Relaxed point defects in PdAg3 (I4/mmm)

Each is one defect in a periodic cell, named by the atoms that it adds and removes. Nearby atoms may have rearranged, and its site needn't be the most stable one. Unless it was free, the lattice is the bulk crystal's, which may come from another functional.

One Pd vacancy (Ag36Pd11), relaxed in r2SCAN:
47
Lattice="-6.113 -6.113 -3.9966 6.113 -6.113 -3.9966 4.0753 -4.0753 7.9933" pbc="T T T"
Ag 0.001 -10.204 -6.013
Pd 2.03 -10.198 -4.002
Ag 0 -8.15 -3.998
Ag 4.084 -8.143 -3.998
Pd 2.053 -6.114 -3.996
Ag 2.04 -12.229 -1.994
Ag 0 -10.19 -1.998
Ag 4.079 -10.184 -1.998
Ag -2.043 -8.149 -2.003
Ag 2.041 -8.148 -2.001
Ag 6.115 -8.134 -2.017
Ag -4.092 -6.114 -2.017
Ag -0.001 -6.115 -1.999
Ag 4.092 -6.113 -2.016
Ag -2.039 -4.075 -1.998
Ag 2.038 -4.075 -1.997
Pd 4.077 -12.24 0.002
Ag 2.039 -10.187 0.001
Ag 6.114 -10.187 0
Pd -0.006 -8.156 0.003
Pd 4.081 -8.145 -0.003
Ag -2.039 -6.115 0
Ag 2.037 -6.115 -0.001
Ag 6.116 -6.116 -0.009
Pd -0.001 -4.062 -0.002
Pd 4.084 -4.084 -0.008
Ag 2.029 -2.03 -0.003
Ag 2.038 -12.226 1.997
Ag 6.114 -12.226 1.998
Ag -0.017 -10.188 2.016
Ag 4.076 -10.187 1.999
Ag 8.167 -10.187 2.017
Ag -2.04 -8.168 2.017
Ag 2.034 -8.154 2.001
Ag 6.118 -8.152 2.003
Ag -0.003 -6.117 1.998
Ag 4.076 -6.112 1.998
Ag 2.035 -4.072 1.994
Pd 2.023 -10.187 3.996
Ag -0.008 -8.159 3.998
Ag 4.075 -8.151 3.998
Ag 8.159 -8.159 4
Pd 2.045 -6.104 4.002
Pd 6.105 -6.104 4.005
Ag 4.073 -4.072 4.005
Pd 2.038 -2.038 3.997
Ag 4.074 -6.097 6.013

One Ag vacancy (Ag35Pd12), relaxed in r2SCAN:
47
Lattice="-6.113 -6.113 -3.9966 6.113 -6.113 -3.9966 4.0753 -4.0753 7.9933" pbc="T T T"
Pd 2.027 -14.25 -4.008
Ag 0.001 -12.17 -4.027
Pd -2.036 -10.188 -3.994
Pd 2.037 -10.188 -3.997
Ag 0.002 -8.2 -4.024
Ag -4.073 -8.15 -3.998
Ag 4.071 -8.148 -4
Pd -2.043 -6.119 -3.997
Pd 2.045 -6.117 -3.998
Ag 2.036 -12.226 -1.998
Ag 0.005 -10.189 -1.993
Ag 4.076 -10.188 -1.998
Ag -2.039 -8.149 -2.005
Ag 2.043 -8.148 -2.001
Ag 6.109 -8.141 -2
Ag -4.114 -6.078 -2.003
Ag 0.002 -6.118 -2.007
Ag 4.112 -6.078 -2.001
Ag -2.052 -4.077 -2.005
Ag 2.053 -4.08 -2.002
Ag 2.092 -14.265 0.03
Pd 0.018 -12.231 0.014
Pd 4.073 -12.227 0.001
Ag 2.045 -10.189 0.011
Ag 6.109 -10.193 0.006
Pd 0.001 -8.151 0
Pd 4.085 -8.135 0.001
Ag -2.045 -6.113 -0.011
Ag 2.044 -6.113 -0.004
Pd 0 -4.078 -0.006
Ag 2.076 -12.262 2.003
Ag 6.075 -12.262 2.001
Ag 0.003 -10.188 2.004
Ag 4.078 -10.195 2.006
Ag 8.145 -10.185 1.999
Ag -2.042 -8.149 1.993
Ag 2.033 -8.149 2.006
Ag 6.12 -8.143 2
Ag -0.006 -6.119 2
Ag 4.083 -6.109 2.003
Ag 2.034 -4.078 2
Ag -0.057 -8.153 4.027
Ag 4.077 -8.15 3.998
Pd 2.022 -6.121 4.005
Ag 4.072 -4.076 3.997
Ag 4.075 -6.116 5.994
Pd 4.074 -4.079 7.988
